Relaxed structures: amorphous Al63Y28Si9 oxynitride with 29% N

A learned potential made each cell by melting and quenching, and DFT then relaxed it at 0 K.

A cell of the glass, with its volume free (Al27N17O41Si4Y12), relaxed in r2SCAN+rVV10:
101
Lattice="10.7893 0 0 0 10.7893 0 0 0 10.7893" pbc="T T T"
O 4.243 6.294 0.036
O 0.06 9.507 0.227
O 2.68 10.338 0.235
O 0.6 4.516 0.357
O 1.763 1.899 0.775
O 3.974 3.757 0.848
O 2.193 7.094 1.234
N 9.955 6.891 1.322
O 9.807 1.905 1.389
O 5.04 8.195 1.525
O 7.137 1.085 1.608
Al 2.593 0.604 1.651
Al 3.892 6.823 1.731
Al 10.141 8.821 1.701
O 4.321 0.349 2.013
O 8.283 4.408 2.01
Y 0.79 3.201 2.153
Al 0.829 6.695 2.211
Al 8.745 0.872 2.369
Al 8.759 6.067 2.495
N 8.928 9.869 2.477
Al 4.255 3.891 2.597
Al 4.671 9.453 2.648
O 5.79 2.901 2.757
Al 5.72 1.075 2.86
O 7.415 7.184 2.858
O 0.645 8.408 2.94
N 4.529 5.681 3.038
O 1.257 5.236 3.071
O 2.909 2.905 3.286
Al 7.365 3.517 3.299
N 1.793 0.304 3.428
N 3.278 8.626 3.446
Al 7.651 8.944 3.381
O 6.201 10.002 3.393
Al 6.194 6.077 3.766
Si 1.811 9.335 3.766
O 8.397 2.096 3.874
O 9.719 5.947 3.972
O 10.73 3.177 4.347
O 4.792 1.165 4.437
Al 3.086 1.557 4.398
N 7.112 4.728 4.532
Al 0.262 4.909 4.458
O 8.378 8.776 5.032
Y 3.76 7.219 5.098
O 5.861 7.17 5.053
Si 9.511 2.401 5.198
Al 0.928 0.403 5.255
N 1.175 9.316 5.367
N 9.965 0.83 5.67
Y 9.906 7.286 5.703
O 0.768 5.784 5.829
N 2.398 1.221 6.098
Al 9.067 10.064 6.1
Al 7.738 4.725 6.187
Y 5.17 0.313 6.379
N 9.084 3.413 6.534
N 4.626 8.99 6.514
O 3.464 5.386 6.56
O 8.381 6.315 6.819
Y 6.686 8.118 6.757
O 7.464 10.364 6.851
Si 1.105 8.973 7.052
O 6.162 2.063 7.244
Al 1.836 5.747 7.211
N 10.156 9.012 7.255
N 2.064 7.598 7.509
O 6.58 4.836 7.55
Al 4.819 5.143 7.675
Si 2.402 0.932 7.795
Al 3.818 8.122 7.831
Y 8.11 1.453 7.967
O 1.717 10.18 8.031
Al 10.097 3.952 8.186
O 1.026 4.543 8.23
O 5.041 6.849 8.18
N 3.976 0.915 8.545
Al 5.209 2.359 8.684
O 1.416 1.798 8.758
Al 7.609 5.792 8.76
N 4.31 3.939 8.952
O 7.503 7.592 9.002
O 9.665 2.537 9.199
Y 9.343 8.74 9.341
N 9.155 5.062 9.372
O 3.873 8.8 9.425
O 0.193 7.215 9.555
N 8.612 0.051 9.786
O 6.626 2.082 9.839
Y 2.25 3.485 9.927
Al 4.091 10.481 9.933
Y 10.71 0.908 10.328
O 6.643 5.182 10.29
Y 5.71 7.816 10.292
Y 1.871 8.332 10.274
O 5.755 10.193 10.424
Al 4.929 4.726 10.505
Al 10.396 5.872 10.486
Al 7.085 0.491 10.674
Y 8.227 3.508 10.767

A cell of the glass, with its volume free (Al27N17O41Si4Y12), relaxed in r2SCAN+rVV10:
101
Lattice="10.8165 0 0 0 10.8165 0 0 0 10.8165" pbc="T T T"
O 5.757 7.087 0.221
Si 8.991 9.154 0.167
O 1.183 9.905 0.194
O 4.815 0.778 0.588
Al 3.835 3.556 0.588
N 3.724 5.411 0.653
Y 3.443 9.844 0.768
O 0.513 4.748 0.887
O 5.64 3.285 0.974
O 8.402 7.894 1.017
Al 7.396 2.988 1.093
N 9.724 10.345 1.192
Al 6.679 8.067 1.285
Al 0.998 3.093 1.383
Y 2.101 6.44 1.761
O 5.805 9.589 1.825
Al 5.898 0.601 1.927
O 7.528 1.354 1.911
N 2.687 3.103 1.945
O 7.812 4.472 1.894
Y 5.646 5.332 1.922
Al 0.618 9.952 2.097
O 3.544 8.071 2.313
O 0.633 8.254 2.35
O 2.166 10.681 2.492
Al 8.726 0.207 2.567
O 10.488 2.938 2.707
Y 9.406 5.168 3.122
N 6.401 7.363 3.096
Al 4.988 8.563 3.143
O 5.134 1.063 3.394
Y 3.026 1.607 3.405
O 10.467 0.389 3.509
O 0.891 5.963 3.582
Al 0.181 7.608 3.89
O 4.948 4.927 4.015
N 8.011 10.133 3.997
Si 10.714 2.028 4.062
Al 7.795 8.295 4.138
N 9.286 7.232 4.22
O 7.662 5.217 4.659
Al 6.16 6.2 4.744
O 4.746 9.334 4.652
N 1.296 2.423 4.842
O 9.301 1.861 4.955
O 0.763 8.708 5.122
Al 9.314 10.803 5.097
Y 1.417 4.856 5.41
Y 5.542 0.557 5.454
O 10.032 4.733 5.456
O 6.974 7.703 5.636
Y 2.843 9.178 5.596
Al 4.748 4.134 5.688
O 3.309 0.677 5.768
O 5.946 2.788 5.79
Al 8.96 6.239 5.814
Y 8.064 3.461 5.932
O 2.442 6.74 6.028
Al 2.272 2.038 6.391
N 5.275 5.8 6.375
N 3.161 3.697 6.633
Al 10.813 8.67 6.722
N 9.843 10.266 6.717
O 6.614 10.131 6.945
Al 6.07 8.469 7.019
Al 3.811 6.684 7.091
O 9.892 7.239 7.079
O 8.094 5.413 7.212
N 4.184 8.548 7.372
Al 0.326 0.107 7.838
O 8.396 2.435 7.84
Al 6.408 5.687 7.777
N 1.204 1.698 7.851
N 1.383 9.268 8.018
O 6.695 7.382 8.308
Y 7.959 0.134 8.396
Al 3.139 4.159 8.494
Si 3.199 9.298 8.608
O 3.824 5.832 8.66
Y 8.753 6.87 8.927
O 6.234 1.468 8.97
Y 10.249 2.889 9.045
O 6.355 4.453 8.962
Al 7.156 2.956 9.069
O 1.396 4.472 9.052
N 3.382 0.081 9.222
O 10.03 0.455 9.211
Al 2.188 1.614 9.439
O 9.858 5.128 9.58
Al 4.693 1.291 9.719
N 3.595 2.81 9.683
Al 1.108 8.487 9.841
O 10.032 8.537 9.851
N 3.12 8.256 9.982
Si 0.546 5.322 10.163
Al 4.179 6.69 10.242
O 7.713 9.721 10.174
O 8.28 2.762 10.417
O 1.006 6.824 10.448
N 0.793 1.99 10.736
Al 10.781 0.417 10.772

A cell of the glass, with its volume free (Al27N17O41Si4Y12), relaxed in r2SCAN+rVV10:
101
Lattice="10.6774 0 0 0 10.6774 0 0 0 10.6774" pbc="T T T"
Al 5.196 5.419 0.107
Al 7.99 4.741 0.23
O 0.926 6.475 0.198
Si 1.312 0.195 0.419
O 8.309 1.265 0.544
O 5.612 1.164 0.655
N 3.647 6.15 0.706
N 2.547 1.155 1.017
O 6.138 7.49 1.145
O 9.203 3.9 1.246
O 2.019 3.955 1.276
O 6.571 4.953 1.344
Al 1.89 5.729 1.536
Al 9.962 9.077 1.594
O 0.358 10.485 1.738
O 4.17 9.16 1.949
Y 5.667 2.79 2.023
Al 4.257 7.33 2.042
Y 6.363 10.072 2.129
Al 2.22 2.485 2.213
O 8.397 9.37 2.179
Al 6.858 6.469 2.456
Y 9.033 1.546 2.615
Al 9.526 4.733 2.841
O 0.479 5.435 2.794
O 2.425 7.118 2.752
O 0.088 8.249 2.949
Y 2.219 9.483 2.911
O 6.912 1.434 2.988
O 3.744 2.466 3.08
N 8.394 6.124 3.411
O 0.983 2.504 3.47
N 5.35 6.701 3.525
Al 0.876 6.856 3.735
O 9.084 3.377 3.932
O 6.483 9.196 4.105
O 9.423 0.227 4.203
Y 8.7 8.829 4.364
O 5.401 3.65 4.548
Al 5.245 8.2 4.73
Al 3.981 2.601 4.791
Al 5.239 5.454 4.819
N 1.878 0.486 4.944
N 3.468 8.701 4.929
Si 1.371 2.198 5.044
Al 0.038 0.106 5.32
Al 8.314 5.841 5.262
N 1.164 6.752 5.533
O 10.587 9.09 5.627
Al 3.401 10.437 5.624
O 4.565 1.17 5.655
Al 9.247 3.04 5.675
N 2.53 3.217 5.837
Si 2.789 7.235 5.848
O 6.718 5.172 5.879
N 3.893 5.933 5.879
N 10.667 1.899 6.062
Al 6.375 3.436 6.078
N 8.145 7.405 6.162
O 7.695 2.275 6.312
N 9.305 4.729 6.396
O 5.594 8.349 6.609
O 7.623 10.035 6.558
Al 3.62 4.484 6.966
Al 0.633 8.202 6.997
Si 7.246 8.518 6.983
Y 0.665 4.996 7.128
Al 7.504 0.85 7.421
N 5.066 3.367 7.367
N 2.554 7.929 7.414
O 3.711 10.425 7.405
Al 4.545 1.459 7.547
Al 4.173 8.738 7.64
Y 1.314 1.175 7.927
O 0.331 9.729 7.97
Y 7.854 5.867 8.118
O 0.017 6.944 8.284
O 2.738 5.08 8.396
N 6.084 1.216 8.591
O 7.387 8.17 8.573
O 0.675 3.275 8.73
O 8.598 0.536 8.793
O 3.259 1.692 8.831
Al 5.996 3.116 9.014
O 4.541 8.514 9.345
Al 9.946 10.125 9.289
N 7.665 3.785 9.364
O 6.02 6.233 9.482
Y 2.591 7.263 9.615
N 0.321 0.812 9.924
Y 9.559 2.566 9.922
Y 2.637 3.491 9.933
Al 10.211 7.057 10
Al 6.223 8.01 10
Al 7.045 0.643 10.144
O 8.76 6.165 10.242
O 4.904 3.701 10.341
Y 4.11 10.608 10.391
O 9.888 8.754 10.489
O 6.501 9.695 10.53
O 2.089 9.451 10.637

A cell of the glass, with its volume free (Al26N16O41Si4Y12), relaxed in r2SCAN+rVV10:
99
Lattice="10.7001 0 0 0 10.7001 0 0 0 10.7001" pbc="T T T"
O 6.92 0.689 0.138
Y 5.195 4.242 0.14
O 8.937 5.669 0.182
O 4.77 8.765 0.644
O 7.904 3.119 0.679
Al 8.071 10.132 0.724
O 9.313 0.654 0.84
Al 3.487 7.471 0.852
Al 0.29 0.826 1.129
Y 3.069 10.577 1.135
O 4.176 5.925 1.412
Al 7.032 1.857 1.546
O 0.546 2.597 1.463
Al 2.191 3.242 1.538
Al 8.285 4.597 1.482
O 10.338 7.776 1.622
O 5.537 2.715 1.73
N 6.744 5.482 1.745
O 2.457 8.34 1.904
Y 8.203 7.42 2.21
Al 5.546 9.028 2.28
N 7.339 9.573 2.308
O 3.18 2.109 2.357
N 0.995 10.542 2.411
Si 5.385 5.93 2.621
Al 0.869 8.7 2.554
O 9.381 4.423 2.833
O 1.734 4.469 2.769
Al 0.165 3.564 2.921
O 4.435 10.262 2.889
O 7.614 1.657 3.216
Al 4.624 2.703 3.225
N 5.603 7.471 3.299
Al 7.794 10.66 3.733
N 4.739 4.63 3.775
Al 0.414 0.546 3.952
O 10.683 2.324 4.122
Al 2.866 4.924 4.117
Al 3.564 0.096 4.336
O 8.688 7.806 4.349
N 0.704 8.471 4.382
O 4.678 1.584 4.611
N 9.469 10.513 4.551
O 1.993 0.731 4.757
Y 8.694 3.029 4.935
O 2.757 6.462 4.873
O 7.541 4.844 4.989
Si 9.875 8.851 4.966
O 6.656 10.372 5.133
Al 5.853 4.982 5.285
Al 2.218 8.073 5.332
O 2.326 3.871 5.4
Y 5.61 8.444 5.354
N 3.606 9.346 5.496
Al 5.75 1.062 5.965
Y 8.586 6.487 6.182
O 10.16 5.028 6.269
Y 1.581 2.047 6.361
O 6.009 6.548 6.353
N 7.236 1.977 6.472
N 9.629 8.682 6.654
Y 8.65 0.177 6.769
O 10.097 2.39 6.841
O 5.509 4.196 6.836
Y 1.746 5.451 6.813
N 1.797 7.682 7.145
Al 3.28 10.017 7.229
N 4.589 0.693 7.383
Al 0.516 8.868 7.589
N 1.485 10.511 7.575
Al 6.711 3.199 7.696
Al 9.975 3.979 7.712
Al 5.317 5.693 7.782
O 7.273 9.515 7.915
O 3.66 5.917 8.07
N 2.752 2.666 8.288
O 4.108 8.817 8.35
O 8.405 6.851 8.359
N 8.264 3.944 8.465
Al 3.001 7.479 8.504
Si 4.155 1.769 8.661
Al 8.67 8.603 8.708
O 9.561 0.193 8.768
N 0.695 4.73 8.758
Al 0.638 0.523 9.002
O 5.512 2.76 9.028
O 10.459 8.41 9.165
Si 1.644 3.425 9.319
O 6.153 5.578 9.334
Al 7.951 5.527 9.378
Y 5.719 9.9 9.415
O 0.369 2.284 9.483
Y 8.796 2.013 9.741
O 4.09 0.781 10
O 2.458 7.225 10.154
Y 0.227 6.767 10.395
O 7.918 8.769 10.37
O 1.314 0.178 10.552
O 2.615 3.798 10.664

A cell of the glass, with its volume free (Al27N17O41Si4Y12), relaxed in r2SCAN+rVV10:
101
Lattice="10.7869 0 0 0 10.7869 0 0 0 10.7869" pbc="T T T"
Al 7.89 3.679 0.17
O 9.681 0.189 0.393
O 4.234 6.381 0.394
O 6.262 4.077 0.783
O 9.22 4.673 0.796
Y 0.962 0.645 0.941
N 1.231 5.492 1.031
Y 4.348 10.522 1.103
Al 9.878 8.331 1.238
O 4.836 1.858 1.337
N 8.194 2.198 1.328
Al 1.853 3.77 1.328
Al 6.99 7.717 1.316
O 8.229 8.942 1.392
O 0.47 2.701 1.544
Al 8.455 0.227 1.571
O 0.451 9.343 1.642
Al 6.432 2.143 1.996
Al 9.638 3.252 1.975
O 5.454 8.281 1.987
Al 4.125 7.098 2.073
N 2.506 7.77 2.224
O 6.728 0.307 2.399
Al 5.993 4.841 2.398
O 7.287 6.224 2.409
N 2.579 0.096 2.54
Al 1.173 6.55 2.514
O 10.12 7.088 2.618
O 2.868 3.539 2.717
Al 1.775 9.268 2.922
Al 8.922 5.805 3.157
O 9.094 10.558 3.21
O 6.341 3.359 3.335
N 4.671 5.784 3.293
N 9.595 4.185 3.493
Si 7.528 10.688 3.847
Al 3.217 4.786 3.912
Y 2.726 1.706 4.09
N 1.53 5.642 4.13
Y 6.204 7.257 4.545
Al 0.299 4.243 4.553
Y 9.532 8.637 4.556
N 7.159 9.218 4.565
O 0.71 2.515 4.714
O 8.478 6.534 4.742
N 1.146 8.746 4.666
N 7.677 1.174 4.902
Al 6.548 2.623 4.981
O 5.004 1.741 5.149
O 3.199 3.706 5.336
Al 1.676 7.048 5.312
Y 9.488 2.219 5.755
O 2.849 0.27 5.91
Al 2.304 9.375 6.033
O 10.156 4.511 6.106
O 3.209 7.735 6.107
N 7.54 3.703 6.151
Al 8.254 5.429 6.196
O 6.52 6.207 6.428
Al 4.407 0.953 6.591
N 9.278 9.079 6.677
Y 7.274 10.332 6.654
O 1.257 6.408 6.942
Si 3.089 3.591 6.963
O 10.565 0.727 7.222
O 3.726 5.086 7.32
N 5.127 10.336 7.437
O 1.545 3.601 7.533
Al 10.701 5.408 7.536
Si 10.552 9.833 7.451
O 7.851 1.456 7.636
Al 5.466 5.487 7.621
N 1.42 9.4 7.637
O 9.054 6.146 7.661
Al 3.002 6.758 7.665
N 3.774 2.258 7.756
Al 7.334 3.141 7.885
Y 1.978 0.79 8.225
O 4.792 6.923 8.389
O 5.975 4.097 8.562
Y 8.591 7.958 8.922
O 7.211 9.722 8.936
Si 5.619 10.189 9.029
O 10.133 9.731 9.06
O 0.107 4.849 9.238
Y 9.29 1.115 9.289
Al 1.256 3.51 9.283
O 2.347 6.851 9.327
O 8.326 3.232 9.354
O 0.591 1.92 9.593
Y 1.25 8.675 9.877
O 5.476 0.74 9.952
Y 4.729 2.827 10.035
Al 5.163 7.384 10.008
O 4.833 9.106 10.049
O 2.386 10.621 10.269
N 2.694 3.816 10.403
O 6.859 7.185 10.43
N 10.138 7.412 10.488
Al 2.671 5.7 10.62
Al 10.474 5.664 10.775

A cell of the glass, with its volume free (Al26N16O39Si3Y12), relaxed in r2SCAN+rVV10:
96
Lattice="10.506 0 0 0 10.506 0 0 0 10.506" pbc="T T T"
Al 5.726 4.973 0.602
O 3.906 5.634 0.695
Y 10.296 6.314 0.742
N 9.231 3.747 0.817
O 1.444 4.782 0.803
Al 6.356 10.117 1.003
O 2.815 8.363 1.14
N 8.022 9.555 1.068
O 5.504 1.23 1.201
Y 3.36 0.107 1.327
O 1.865 1.812 1.258
O 6.053 6.55 1.404
Al 4.465 7.454 1.369
Al 9.724 9.939 1.421
O 10.415 8.292 1.711
O 6.639 3.953 1.772
N 5.29 9.068 2.038
Si 8.249 4.066 2.161
Y 7.469 7.812 2.437
O 8.718 5.712 2.472
Al 0.943 1.387 2.709
O 9.948 0.489 2.85
Y 2.451 4.574 2.828
O 3.757 6.543 3.098
O 1.955 0.005 3.183
Y 5.889 2.15 3.19
O 0.869 6.147 3.229
Y 1.85 8.152 3.288
O 0.861 2.977 3.477
N 8.232 3.159 3.63
O 4.092 3.495 3.618
O 4.305 0.738 3.665
Al 5.219 9.518 3.845
Al 9.776 6.116 3.928
Al 4.931 6.501 4.42
O 8.84 7.503 4.424
O 6.215 7.775 4.399
Al 9.927 3.118 4.488
O 6.61 10.442 4.527
Al 2.966 0.069 4.675
N 3.659 8.9 4.684
O 6.165 5.158 4.894
Al 7.265 3.79 5.081
O 9.706 4.806 5.064
O 0.781 8.925 5.172
Y 9.558 10.215 5.362
O 6.069 2.475 5.491
Y 3.946 2.906 5.691
Al 7.563 7.568 5.657
N 10.168 1.945 5.89
N 2.743 0.987 6.245
N 4.335 6.54 6.176
O 1.996 3.768 6.33
Al 6.624 10.329 6.325
Al 3.965 8.34 6.378
O 7.898 9.086 6.412
Al 1.321 2.113 6.699
O 7.882 3.617 6.723
Al 5.807 5.573 6.7
O 0.587 6.628 6.787
Al 0.89 8.379 6.873
N 7.437 6.354 7.055
Al 8.968 2.253 7.242
Y 9.496 5.287 7.225
N 5.052 9.611 7.247
N 7.632 1.008 7.317
Y 2.505 5.736 7.272
Al 6.409 2.539 7.473
N 5.15 4.122 7.525
O 2.573 8.164 7.517
N 10.407 9.608 7.789
Al 3.642 0.353 7.851
O 1.043 1.741 8.408
N 4.598 1.838 8.402
O 9.496 3.422 8.596
Si 4.231 3.486 8.802
Al 7.604 6.599 8.9
Al 5.57 8.942 8.903
Al 0.944 0.045 8.976
Y 8.481 9.963 8.978
N 2.709 4.218 9.053
O 7.141 8.222 9.118
O 7.123 2.496 9.338
O 9.305 6.298 9.312
N 2.707 10.16 9.413
O 1.919 6.717 9.679
Al 2.805 8.33 9.685
Al 8.181 3.79 9.835
O 6.986 5.182 9.782
O 4.516 7.864 9.792
O 6.025 10.422 9.772
Al 5.67 1.742 9.983
Y 0.618 2.816 10.27
O 4.937 3.478 10.319
Si 2.599 5.34 10.277
O 10.31 0.279 10.389
